Relaxed structures from a DFT study of interstitial O in amorphous In-Ga oxide (In:Ga = 2:1)

They can include metastable forms and reference structures, such as a clean host or a free molecule. Learned potentials proposed many of the starting structures, and made any amorphous part.

A periodic cell (Ga24In48O109), relaxed in r2SCAN:
181
Lattice="13.1928 0 0 0 13.1928 0 0 0 13.1928" pbc="T T T"
In 1.245 6.958 0.047
O 9.318 3.266 0.15
O 12.438 8.088 0.113
O 4.559 10.486 0.087
O 3.979 2.804 0.223
In 4.726 7.179 0.304
In 11.352 12.211 0.294
In 8.34 9.251 0.372
Ga 0.342 1.718 0.501
O 6.63 2.622 0.621
In 3.226 11.976 0.679
In 8.085 12.333 0.735
O 9.623 0.536 0.839
O 6.642 8.04 0.822
In 0.556 9.711 0.806
Ga 10.948 7.089 0.898
O 1.744 0.341 1.12
Ga 10.742 4.221 1.235
O 5.514 5.428 1.188
Ga 5.238 3.685 1.325
In 7.51 6.115 1.265
O 4.613 0.301 1.43
O 12.335 0.672 1.546
O 1.439 2.966 1.501
O 7.206 10.697 1.612
O 9.654 5.809 1.67
In 8.378 2.142 1.82
O 3.859 8.244 1.808
In 5.362 9.674 1.872
O 1.883 10.896 1.915
O 12.172 10.956 1.854
O 12.24 5.125 2.13
O 1.078 7.786 2.072
In 3.07 1.666 2.245
O 9.139 8.898 2.263
O 10.335 2.814 2.398
O 7.37 0.279 2.465
Ga 0.447 4.041 2.615
O 11.346 7.694 2.646
In 0.523 12.571 2.686
O 4.322 11.337 2.827
O 4.365 3.223 2.904
In 10.885 9.795 3.008
Ga 5.615 12.752 2.981
Ga 11.439 1.558 3.196
O 7.346 3.17 3.327
O 7.432 6.377 3.276
O 1.527 5.232 3.518
In 2.695 7.73 3.51
In 12.964 6.746 3.6
O 12.809 2.787 3.678
In 9.561 6.492 3.702
O 6.025 8.916 3.845
In 7.983 9.777 3.834
Ga 2.741 10.877 3.807
O 9.474 11.267 3.809
O 2.123 0.818 3.964
O 4.819 0.872 4.043
O 4.219 6.383 3.97
Ga 5.942 7.004 4.098
O 12.38 0.197 4.194
Ga 5.779 2.512 4.225
O 6.583 11.713 4.308
O 9.801 1.348 4.38
O 1.047 11.377 4.36
In 8.352 12.937 4.425
O 9.535 4.564 4.497
In 3.299 4.608 4.601
Ga 8.603 2.958 4.741
O 3.269 9.358 4.696
O 11.821 9.66 4.843
O 9.025 8.093 4.941
O 11.441 6.437 5.142
O 1.07 7.549 5.062
Ga 3.422 0.395 5.299
O 7.138 1.599 5.28
In 0.613 1.85 5.253
O 5.2 3.897 5.267
In 5.393 10.381 5.446
In 12.428 11.536 5.454
O 3.561 11.752 5.468
O 2.306 3.144 5.705
In 10.985 4.493 5.938
O 6.407 6.781 5.874
O 7.413 9.714 6.116
In 10.78 8.341 6.162
O 12.121 2.67 6.352
In 10.384 1.121 6.535
O 9.29 2.974 6.485
Ga 7.721 7.905 6.509
O 8.692 12.913 6.571
O 4.34 1.157 6.726
O 1.684 0.765 6.794
O 3.583 5.987 6.83
In 5.562 5.055 6.892
Ga 0.784 7.557 6.859
In 2.479 10.58 6.944
O 11.839 12.924 6.886
In 6.427 0.673 7.004
O 4.479 9.729 7.224
Ga 2.919 2.289 7.316
O 10.386 10.204 7.264
O 0.459 11.022 7.265
O 6.294 11.796 7.345
O 9.241 7.541 7.523
In 8.437 11.034 7.5
O 12.332 8.121 7.657
O 0.728 5.944 7.777
In 4.005 7.785 7.759
O 2.01 8.634 7.849
O 4.15 3.668 7.998
O 7.281 4.655 7.953
O 11.088 4.774 7.979
In 0.351 12.984 8.145
O 6.396 8.023 8.187
O 1.436 3.119 8.404
In 12.266 3.091 8.452
In 8.684 3.178 8.482
In 2.446 5.003 8.462
In 12.02 10.127 8.524
O 10.321 1.842 8.613
O 5.77 6.725 8.608
Ga 5.094 11.112 8.581
O 3.332 11.728 8.572
O 7.103 1.717 8.658
In 12.265 6.129 9.086
Ga 9.325 8.195 9.233
O 8.158 9.748 9.223
O 12.783 1.331 9.386
O 3.373 1.456 9.578
Ga 7.143 5.548 9.569
O 3.112 6.857 9.598
O 12.075 11.969 9.613
In 4.804 3.014 9.839
O 8.958 12.299 9.891
O 5.54 12.545 9.903
In 10.73 0.384 10.017
O 4.989 9.944 10.034
O 10.625 7.019 10.083
Ga 3.45 12.86 10.056
In 1.413 1.935 10.187
O 8.008 7.121 10.2
O 0.219 9.795 10.161
O 1.482 12.765 10.19
O 12.539 4.247 10.261
O 8.574 4.398 10.254
In 1.73 8.337 10.276
O 10.473 9.597 10.26
In 7.366 0.491 10.374
In 6.476 8.56 10.361
O 5.666 4.854 10.47
O 3.089 4.236 10.591
O 0.123 7.076 10.68
Ga 8.995 10.683 10.827
Ga 4.142 5.929 10.921
Ga 0.238 11.556 10.857
O 8.997 1.665 11.238
O 6.104 2.126 11.175
In 11.779 8.393 11.364
O 5.15 7.4 11.486
In 9.409 6.049 11.557
O 7.428 9.982 11.726
In 5.539 11.238 11.669
O 3.834 12.823 11.931
O 11.451 0.479 11.963
In 7.673 3.4 11.971
O 1.192 2.286 12.137
Ga 12.448 4.36 12.059
O 1.818 8.762 12.39
O 6.796 12.87 12.38
O 7.727 5.419 12.56
O 13.085 11.271 12.603
Ga 10.285 1.769 12.684
In 2.427 3.937 12.659
O 3.181 5.981 12.655
In 5.232 1.14 12.812
O 11.105 5.487 12.76
O 9.802 7.876 12.765
O 9.573 11.101 12.78
O 0.695 5.032 12.951
O 11.919 2.92 13.18

A periodic cell (Ga24In48O109), relaxed in HSE06:
181
Lattice="13.1928 0 0 0 13.1928 0 0 0 13.1928" pbc="T T T"
In 1.27 6.946 0.149
O 4.573 10.498 0.093
O 3.974 2.825 0.193
O 9.305 3.255 0.177
O 12.43 8.066 0.15
In 4.762 7.147 0.325
In 11.344 12.204 0.251
In 8.336 9.245 0.373
Ga 0.335 1.723 0.482
O 6.62 2.607 0.632
In 3.242 11.979 0.691
In 8.076 12.319 0.741
O 9.598 0.525 0.83
O 6.669 8.014 0.826
In 0.532 9.73 0.752
Ga 10.941 7.063 0.932
O 1.745 0.341 1.123
Ga 10.735 4.193 1.239
O 5.535 5.409 1.217
Ga 5.225 3.67 1.318
In 7.526 6.099 1.278
O 4.602 0.326 1.436
O 12.331 0.655 1.494
O 1.427 2.962 1.481
O 7.195 10.68 1.594
O 9.657 5.79 1.691
In 8.366 2.117 1.827
O 3.891 8.215 1.813
O 12.153 10.94 1.807
In 5.354 9.673 1.872
O 1.868 10.888 1.857
O 12.236 5.103 2.118
O 1.095 7.755 2.111
In 3.048 1.656 2.245
O 9.156 8.909 2.243
O 10.329 2.776 2.397
O 7.369 0.256 2.477
Ga 0.432 4.015 2.611
In 0.499 12.544 2.627
O 11.342 7.679 2.67
O 4.303 11.351 2.804
O 4.345 3.208 2.894
In 10.886 9.797 2.997
Ga 5.609 12.754 2.99
Ga 11.434 1.53 3.195
O 7.443 6.365 3.282
O 7.355 3.125 3.353
O 1.523 5.189 3.504
In 2.716 7.724 3.52
In 12.968 6.73 3.602
O 12.81 2.752 3.668
In 9.568 6.467 3.726
O 6.043 8.902 3.831
In 7.992 9.748 3.825
Ga 2.742 10.88 3.805
O 9.442 11.251 3.783
O 2.134 0.848 3.983
O 4.219 6.368 3.997
O 12.372 0.157 4.131
O 4.825 0.869 4.058
Ga 5.95 6.99 4.101
Ga 5.793 2.489 4.256
O 1.044 11.38 4.292
O 6.554 11.702 4.315
O 9.794 1.331 4.399
In 8.344 12.909 4.441
O 9.551 4.541 4.505
In 3.311 4.552 4.514
O 3.32 9.362 4.641
Ga 8.623 2.932 4.749
O 11.796 9.699 4.835
O 9.042 8.084 4.933
O 1.08 7.523 5.04
O 11.447 6.425 5.138
Ga 3.419 0.39 5.305
O 7.136 1.571 5.315
In 0.622 1.875 5.257
O 5.189 3.887 5.264
In 5.387 10.345 5.434
In 12.462 11.552 5.43
O 3.539 11.743 5.48
O 2.302 3.17 5.701
In 10.991 4.492 5.943
O 6.417 6.777 5.873
O 7.43 9.714 6.093
In 10.789 8.36 6.152
O 12.127 2.688 6.357
O 9.281 2.974 6.502
Ga 7.725 7.905 6.512
In 10.368 1.123 6.552
O 8.732 12.876 6.559
O 4.326 1.153 6.734
O 1.674 0.794 6.795
Ga 0.801 7.555 6.838
O 11.857 12.96 6.828
In 5.527 5.069 6.88
O 3.596 6.001 6.908
In 6.405 0.662 7.024
In 2.501 10.614 7.008
O 4.505 9.728 7.235
O 0.476 11.066 7.228
Ga 2.917 2.318 7.3
O 10.419 10.19 7.298
O 6.337 11.8 7.38
O 9.262 7.551 7.504
In 8.466 11.008 7.477
O 12.346 8.126 7.624
O 0.743 5.97 7.805
In 3.973 7.806 7.797
O 2.025 8.654 7.754
O 4.14 3.662 8.012
O 7.218 4.653 7.964
O 11.111 4.792 7.962
In 0.325 13.009 8.115
O 6.517 8.059 8.199
O 1.443 3.122 8.421
In 12.258 3.11 8.461
In 8.641 3.172 8.481
In 2.438 5.008 8.479
In 12.075 10.109 8.53
O 10.307 1.851 8.624
O 5.779 6.854 8.577
Ga 5.132 11.113 8.596
O 3.376 11.736 8.6
O 7.136 1.675 8.657
In 12.247 6.159 9.065
Ga 9.312 8.181 9.218
O 8.226 9.764 9.236
O 12.772 1.345 9.368
O 3.391 1.481 9.646
Ga 7.101 5.561 9.562
O 3.07 6.922 9.64
O 12.093 11.98 9.58
In 4.763 3.063 9.877
O 5.554 12.552 9.93
In 10.739 0.379 9.998
O 0.417 9.91 10.022
O 5.043 9.954 10.045
O 8.977 12.32 9.955
O 10.569 6.991 10.074
Ga 3.481 12.88 10.071
In 1.407 1.905 10.177
O 8.522 4.392 10.243
O 7.989 7.11 10.208
O 1.5 12.818 10.171
O 12.508 4.285 10.254
O 10.535 9.599 10.291
In 7.367 0.496 10.393
O 5.612 4.912 10.448
In 1.693 8.344 10.352
In 6.49 8.557 10.385
O 3.063 4.295 10.59
O 0.025 7.171 10.636
Ga 9.032 10.68 10.833
Ga 0.275 11.582 10.815
Ga 4.107 5.98 10.939
O 6.085 2.15 11.174
O 8.956 1.694 11.262
In 11.649 8.304 11.444
In 9.377 6.013 11.548
O 5.141 7.425 11.512
O 7.452 9.975 11.726
In 5.557 11.24 11.682
O 11.413 0.487 11.944
O 3.843 12.816 11.948
In 7.672 3.381 11.983
O 1.172 2.302 12.116
Ga 12.43 4.374 12.052
O 1.782 8.732 12.437
O 6.789 12.877 12.398
O 13.063 11.269 12.544
In 2.41 3.943 12.642
O 7.725 5.389 12.579
Ga 10.259 1.763 12.687
O 3.187 5.982 12.695
In 5.222 1.143 12.807
O 11.079 5.487 12.75
O 9.799 7.848 12.774
O 9.574 11.092 12.795
O 0.696 5.062 12.899
O 11.904 2.931 13.169

A periodic cell (Ga24In48O109, charge -1, net moment 1 μB), relaxed in r2SCAN:
181
Lattice="13.1928 0 0 0 13.1928 0 0 0 13.1928" pbc="T T T"
O 4.462 10.53 0.078
O 9.263 3.219 0.156
In 0.958 6.83 0.231
In 8.188 9.257 0.241
In 11.221 12.104 0.246
O 3.943 2.755 0.277
O 12.259 8.055 0.315
In 4.587 7.127 0.396
In 2.96 11.972 0.44
Ga 0.286 1.682 0.494
O 6.584 2.598 0.65
In 8.014 12.329 0.749
In 0.586 9.708 0.803
O 9.595 0.494 0.857
O 6.562 8.031 0.853
O 1.677 0.367 1.16
Ga 10.701 4.322 1.178
Ga 10.611 7.522 1.153
O 5.46 5.415 1.287
In 7.445 6.119 1.307
O 4.505 0.179 1.418
Ga 5.202 3.662 1.35
O 1.394 2.95 1.494
O 12.274 0.654 1.566
O 7.182 10.633 1.637
O 9.635 5.927 1.686
In 8.375 2.151 1.829
In 5.258 9.695 1.845
O 12.215 10.978 1.787
O 3.799 8.236 1.899
O 9.355 8.938 1.96
O 1.929 10.881 1.992
O 12.244 5.135 2.133
In 3.05 1.625 2.249
O 1.01 7.761 2.178
O 7.321 0.286 2.446
O 10.34 2.888 2.368
Ga 0.42 4.014 2.621
In 0.484 12.581 2.698
O 4.322 3.207 2.935
O 11.287 7.735 2.913
O 4.412 11.242 3.019
Ga 5.571 12.737 2.98
In 10.956 9.877 3.064
Ga 11.417 1.587 3.171
O 7.321 3.162 3.34
O 7.426 6.408 3.328
O 1.526 5.193 3.514
In 12.927 6.679 3.65
In 2.638 7.718 3.601
O 9.448 11.279 3.641
O 12.783 2.792 3.709
In 7.96 9.813 3.665
In 9.565 6.436 3.78
O 6.035 8.916 3.82
Ga 2.715 10.876 3.804
O 2.096 0.838 3.983
O 4.792 0.863 4.041
O 4.194 6.389 4.045
Ga 5.908 7.029 4.131
O 12.338 0.22 4.22
Ga 5.75 2.5 4.247
O 6.638 11.724 4.291
O 9.772 1.377 4.356
O 1.026 11.416 4.365
In 8.357 12.945 4.415
O 9.504 4.535 4.541
In 3.296 4.557 4.572
Ga 8.559 2.938 4.768
O 9.064 8.184 4.831
O 3.176 9.368 4.77
O 11.813 9.758 4.913
O 1.023 7.47 5.101
O 11.389 6.411 5.238
Ga 3.373 0.387 5.326
O 7.119 1.588 5.291
In 0.595 1.865 5.284
O 5.22 3.928 5.27
In 5.388 10.409 5.388
In 12.476 11.611 5.52
O 3.55 11.754 5.491
O 2.296 3.151 5.734
O 6.383 6.898 5.933
In 10.924 4.485 6.024
O 7.434 9.755 6.072
In 10.815 8.377 6.18
Ga 7.813 7.97 6.314
O 12.087 2.688 6.379
O 9.236 2.966 6.521
O 8.755 12.89 6.527
In 10.377 1.134 6.563
O 4.34 1.188 6.699
O 1.687 0.76 6.788
In 5.5 5.113 6.906
O 3.567 6.004 6.914
Ga 0.812 7.513 6.905
In 2.506 10.493 6.91
In 6.391 0.694 7.024
O 11.859 12.974 6.954
O 4.607 9.682 7.212
O 0.486 11.019 7.242
O 10.404 10.18 7.34
O 6.326 11.826 7.322
Ga 2.92 2.281 7.354
O 9.185 7.551 7.468
In 8.446 11.037 7.497
O 12.347 8.109 7.674
O 0.683 5.921 7.848
O 2.081 8.582 7.759
In 4.045 7.775 7.906
O 4.139 3.68 8.014
O 7.2 4.711 7.959
O 11.013 4.758 8.06
In 0.399 12.952 8.195
O 1.414 3.098 8.401
In 12.243 3.082 8.481
In 8.64 3.22 8.519
In 2.415 4.983 8.505
Ga 5.113 11.088 8.528
O 3.365 11.737 8.478
O 10.271 1.83 8.646
In 12.105 10.092 8.565
O 7.065 1.743 8.675
O 5.832 7.084 8.714
In 12.214 6.163 9.142
O 8.009 9.675 9.135
Ga 9.257 8.175 9.214
O 12.751 1.326 9.414
O 3.382 1.469 9.472
Ga 6.989 5.664 9.526
O 12.147 11.924 9.638
O 2.995 6.81 9.706
O 8.911 12.265 9.809
In 4.801 3.023 9.85
O 5.554 12.513 9.866
In 10.759 0.31 9.981
O 0.573 9.9 9.954
O 4.903 9.919 9.988
Ga 3.444 12.869 9.954
O 10.538 7.008 10.07
O 1.5 12.815 10.116
In 1.417 1.923 10.183
O 12.622 4.258 10.223
O 7.965 7.138 10.244
O 10.358 9.577 10.211
O 8.445 4.414 10.258
In 6.31 8.453 10.323
In 7.346 0.483 10.377
O 5.603 4.882 10.51
In 1.685 8.271 10.479
O 3.047 4.165 10.628
Ga 8.873 10.65 10.744
O 13.119 7.205 10.774
Ga 0.341 11.479 10.918
Ga 4.052 5.888 11.01
O 6.063 2.104 11.202
O 8.961 1.631 11.251
In 9.346 6.008 11.545
In 11.571 8.453 11.539
O 5.001 7.402 11.592
O 7.29 9.951 11.632
In 5.455 11.221 11.627
O 3.816 12.857 11.838
O 11.393 0.371 11.965
In 7.627 3.39 11.983
Ga 12.356 4.262 12.001
O 1.222 2.182 12.149
O 12.181 10.594 12.166
O 6.739 12.833 12.381
O 7.684 5.397 12.626
O 1.735 8.551 12.578
O 1.038 11.425 12.642
Ga 10.256 1.719 12.687
In 2.368 3.875 12.699
O 10.979 5.288 12.67
O 3.1 5.884 12.744
O 9.693 7.881 12.686
O 9.384 11.095 12.722
In 5.197 1.099 12.849
O 0.598 4.935 12.903
O 11.898 2.795 13.103

A periodic cell (Ga24In48O109, charge -1, net moment 1 μB), relaxed in HSE06:
181
Lattice="13.1928 0 0 0 13.1928 0 0 0 13.1928" pbc="T T T"
O 4.47 10.552 0.082
O 9.253 3.223 0.187
In 11.2 12.12 0.238
O 3.936 2.769 0.257
In 0.95 6.824 0.286
O 12.252 8.068 0.318
In 8.194 9.254 0.251
In 4.616 7.094 0.414
In 2.955 11.975 0.433
Ga 0.275 1.691 0.477
O 6.58 2.587 0.658
In 0.572 9.724 0.77
In 8.003 12.319 0.758
O 9.567 0.497 0.851
O 6.584 8.016 0.853
O 1.662 0.362 1.156
Ga 10.688 4.315 1.181
Ga 10.607 7.528 1.171
Ga 5.196 3.648 1.342
O 5.488 5.395 1.301
In 7.463 6.116 1.304
O 4.491 0.201 1.424
O 12.263 0.647 1.531
O 1.38 2.948 1.475
O 7.174 10.617 1.634
O 9.643 5.928 1.706
In 8.368 2.136 1.836
In 5.251 9.691 1.834
O 12.195 10.974 1.764
O 3.827 8.21 1.898
O 9.361 8.934 1.963
O 1.918 10.873 1.961
O 12.245 5.127 2.13
In 3.028 1.619 2.231
O 1.022 7.731 2.197
O 10.338 2.871 2.373
O 7.318 0.263 2.458
Ga 0.411 4 2.617
In 0.462 12.569 2.658
O 4.315 3.18 2.922
O 11.299 7.747 2.92
O 4.404 11.243 2.999
Ga 5.566 12.732 2.986
In 10.947 9.886 3.062
Ga 11.413 1.573 3.169
O 7.431 6.391 3.322
O 7.332 3.115 3.366
O 1.53 5.161 3.498
In 12.926 6.675 3.649
In 2.654 7.703 3.6
O 9.417 11.261 3.626
O 12.786 2.772 3.7
In 7.949 9.799 3.661
In 9.563 6.422 3.793
O 6.042 8.894 3.808
Ga 2.707 10.87 3.781
O 2.111 0.868 3.989
O 4.811 0.849 4.063
O 4.194 6.367 4.059
Ga 5.914 7.006 4.128
O 12.336 0.2 4.176
Ga 5.767 2.472 4.267
O 1.023 11.424 4.317
O 6.619 11.702 4.301
O 9.766 1.36 4.37
In 8.347 12.92 4.431
In 3.304 4.51 4.501
O 9.501 4.525 4.561
O 3.211 9.365 4.716
Ga 8.578 2.912 4.782
O 9.064 8.172 4.831
O 11.774 9.799 4.918
O 1.034 7.444 5.086
O 11.384 6.402 5.224
Ga 3.373 0.384 5.32
O 7.122 1.565 5.333
In 0.603 1.885 5.28
O 5.202 3.904 5.263
In 5.357 10.365 5.351
In 12.505 11.626 5.497
O 3.529 11.747 5.485
O 2.288 3.177 5.728
O 6.393 6.872 5.926
In 10.931 4.479 6.02
O 7.415 9.738 6.069
In 10.813 8.382 6.176
Ga 7.809 7.957 6.309
O 12.092 2.692 6.38
O 9.244 2.956 6.54
O 8.822 12.835 6.502
In 10.373 1.124 6.577
O 4.315 1.184 6.708
O 1.674 0.786 6.784
In 5.48 5.093 6.891
Ga 0.836 7.521 6.893
O 11.883 12.989 6.916
In 6.35 0.7 7.048
O 3.599 6.024 6.989
In 2.532 10.531 6.955
O 4.62 9.707 7.209
O 0.507 11.045 7.225
Ga 2.907 2.311 7.338
O 10.406 10.145 7.38
O 6.374 11.851 7.367
O 9.18 7.566 7.467
In 8.449 11.008 7.467
O 12.366 8.125 7.636
O 2.113 8.604 7.695
O 0.71 5.96 7.883
In 4.058 7.804 7.935
O 4.132 3.669 8.024
O 7.163 4.702 7.962
O 11.053 4.77 8.034
In 0.393 12.97 8.174
O 1.42 3.112 8.416
In 12.237 3.086 8.483
In 8.613 3.206 8.523
In 2.424 5 8.522
In 12.14 10.088 8.542
Ga 5.15 11.101 8.539
O 3.405 11.753 8.494
O 7.093 1.712 8.675
O 10.268 1.823 8.66
O 5.845 7.138 8.736
In 12.212 6.167 9.135
O 8.033 9.703 9.144
Ga 9.257 8.19 9.213
O 12.754 1.33 9.398
O 3.386 1.487 9.523
Ga 6.973 5.681 9.514
O 12.166 11.919 9.612
O 2.986 6.864 9.732
In 4.765 3.061 9.884
O 0.614 9.904 9.917
O 8.931 12.296 9.885
O 5.562 12.531 9.893
In 10.777 0.294 9.968
O 4.95 9.941 9.997
Ga 3.469 12.887 9.967
O 10.525 7 10.059
O 1.511 12.823 10.086
In 1.413 1.908 10.174
O 12.583 4.267 10.22
O 8.423 4.417 10.244
O 7.965 7.144 10.243
O 10.359 9.569 10.248
In 7.345 0.496 10.397
In 6.319 8.458 10.357
O 5.576 4.919 10.493
In 1.654 8.266 10.523
O 3.032 4.214 10.621
O 13.08 7.237 10.749
Ga 8.879 10.653 10.749
Ga 0.374 11.476 10.879
Ga 4.043 5.928 11.019
O 6.044 2.128 11.205
O 8.912 1.679 11.281
In 9.335 6.001 11.53
O 5.005 7.421 11.621
In 11.534 8.419 11.55
O 7.305 9.956 11.647
In 5.466 11.232 11.638
O 3.818 12.86 11.851
O 11.346 0.378 11.953
In 7.631 3.387 11.989
Ga 12.345 4.271 12.001
O 1.207 2.203 12.129
O 12.2 10.629 12.151
O 6.732 12.842 12.4
O 7.697 5.384 12.63
O 1.705 8.523 12.599
O 1.064 11.387 12.597
Ga 10.23 1.728 12.688
In 2.36 3.886 12.681
O 10.957 5.278 12.665
O 9.687 7.863 12.7
In 5.191 1.104 12.848
O 3.119 5.876 12.762
O 9.385 11.092 12.763
O 0.601 4.962 12.867
O 11.888 2.798 13.09

A periodic cell (Ga24In48O109, charge -1, net moment 1 μB), relaxed in HSE06:
181
Lattice="13.1928 0 0 0 13.1928 0 0 0 13.1928" pbc="T T T"
O 4.481 10.557 0.087
In 11.192 12.101 0.143
O 9.257 3.214 0.204
O 3.935 2.795 0.266
In 1.06 6.832 0.257
O 12.293 8.033 0.286
In 8.196 9.232 0.252
Ga 0.292 1.651 0.438
In 4.616 7.113 0.448
In 3.009 11.974 0.518
In 0.503 9.772 0.569
O 6.573 2.6 0.655
In 7.998 12.304 0.734
O 9.563 0.468 0.803
O 6.577 8.019 0.876
Ga 10.666 4.246 1.216
Ga 10.645 7.461 1.152
O 1.73 0.324 1.254
O 12.287 0.532 1.307
O 5.48 5.407 1.318
In 7.455 6.114 1.342
O 4.526 0.254 1.428
Ga 5.19 3.658 1.36
O 1.346 2.91 1.467
O 7.178 10.607 1.625
O 12.133 10.86 1.638
O 9.626 5.888 1.721
In 8.349 2.108 1.826
O 3.822 8.251 1.924
In 5.25 9.717 1.861
O 1.821 10.79 1.912
O 9.342 8.882 1.982
O 12.173 4.942 2.243
O 1.081 7.45 2.237
In 3.023 1.64 2.3
O 7.348 0.253 2.445
O 10.343 2.73 2.366
In 0.331 12.428 2.494
Ga 0.317 3.789 2.702
O 4.318 3.214 2.946
O 11.328 7.683 2.89
O 4.32 11.318 2.897
In 10.94 9.86 3.038
Ga 5.569 12.764 2.975
Ga 11.326 1.379 3.177
O 7.338 3.131 3.349
O 7.409 6.461 3.35
In 2.629 7.769 3.623
In 7.942 9.718 3.63
O 12.816 2.394 3.703
O 1.371 4.877 3.725
In 12.936 6.54 3.658
O 9.381 11.176 3.669
In 9.573 6.425 3.786
Ga 2.695 10.949 3.77
O 11.866 12.889 3.767
O 5.988 8.952 3.873
O 4.849 0.871 4.068
O 4.155 6.406 4.073
O 2.214 1.167 4.175
Ga 5.88 7.046 4.167
Ga 5.776 2.505 4.271
O 1.103 11.719 4.29
O 6.61 11.734 4.262
O 9.742 1.345 4.431
In 8.379 12.878 4.422
O 9.509 4.521 4.541
In 3.297 4.548 4.583
Ga 8.572 2.918 4.782
O 9.074 8.161 4.842
O 2.994 9.445 4.766
O 11.863 9.752 4.851
O 1.035 7.364 5.089
O 11.37 6.414 5.241
O 7.141 1.598 5.33
O 5.229 3.945 5.27
Ga 3.435 0.433 5.375
In 0.756 2.156 5.448
In 12.493 11.636 5.392
In 5.493 10.505 5.504
O 3.609 11.788 5.487
O 2.364 3.376 6.02
O 6.392 6.898 5.956
In 10.879 4.533 6.069
In 10.837 8.408 6.144
O 7.472 9.748 6.097
Ga 7.831 7.957 6.326
O 12.158 2.85 6.395
O 9.253 2.987 6.544
O 8.799 12.847 6.533
In 10.361 1.148 6.573
O 4.41 1.22 6.745
O 12.037 13.184 6.68
O 1.763 0.863 6.861
In 5.511 5.094 6.923
Ga 0.831 7.495 6.882
In 2.533 10.496 6.872
O 3.62 6.027 6.965
In 6.435 0.703 7.052
O 0.508 11.068 7.136
O 4.61 9.69 7.212
O 10.475 10.226 7.298
O 6.332 11.825 7.31
Ga 3.016 2.28 7.496
O 9.214 7.604 7.481
In 8.497 11.008 7.497
O 12.366 8.123 7.619
O 2.101 8.584 7.706
O 0.678 5.939 7.875
In 4.063 7.792 7.934
O 7.2 4.734 7.99
O 4.195 3.713 8.112
O 10.968 4.773 8.095
In 0.412 12.992 8.096
O 1.416 3.137 8.513
In 12.247 3.123 8.505
In 8.65 3.242 8.543
In 2.422 4.996 8.457
In 12.194 10.083 8.482
Ga 5.123 11.105 8.544
O 3.384 11.746 8.473
O 10.277 1.822 8.63
O 7.174 1.702 8.675
O 5.838 7.132 8.763
In 12.189 6.17 9.136
O 8.036 9.709 9.14
Ga 9.251 8.18 9.241
O 12.74 1.324 9.354
O 3.392 1.506 9.49
O 12.169 11.933 9.51
Ga 6.975 5.686 9.554
O 2.986 6.842 9.714
O 0.672 9.962 9.844
In 10.77 0.286 9.915
O 8.923 12.283 9.855
O 5.561 12.536 9.865
Ga 3.467 12.891 9.944
In 4.742 3.105 9.982
O 4.937 9.944 10
O 1.511 12.852 10.037
O 10.513 6.988 10.092
In 1.383 1.879 10.184
O 12.531 4.291 10.246
O 10.353 9.564 10.225
O 8.427 4.429 10.278
O 7.958 7.159 10.276
In 7.354 0.504 10.399
In 1.666 8.292 10.434
In 6.294 8.454 10.382
O 5.594 4.948 10.567
O 3.044 4.235 10.694
O 13.084 7.294 10.677
Ga 8.87 10.645 10.747
Ga 0.368 11.513 10.806
Ga 4.021 5.94 11.044
O 6.048 2.123 11.208
O 8.898 1.703 11.281
In 11.532 8.417 11.532
In 9.335 5.997 11.566
O 4.961 7.444 11.645
O 7.29 9.945 11.649
In 5.453 11.243 11.63
O 3.809 12.857 11.843
O 11.316 0.37 11.872
In 7.626 3.397 12.01
Ga 12.319 4.295 12.029
O 1.262 2.15 12.141
O 12.258 10.611 12.083
O 6.724 12.844 12.384
O 1.713 8.564 12.524
O 1.037 11.536 12.545
Ga 10.235 1.718 12.668
In 2.337 3.886 12.718
O 10.951 5.299 12.73
O 7.695 5.391 12.663
O 9.706 7.864 12.713
O 9.375 11.066 12.724
In 5.178 1.12 12.844
O 3.089 5.91 12.815
O 0.59 4.973 12.864
O 11.882 2.785 13.061
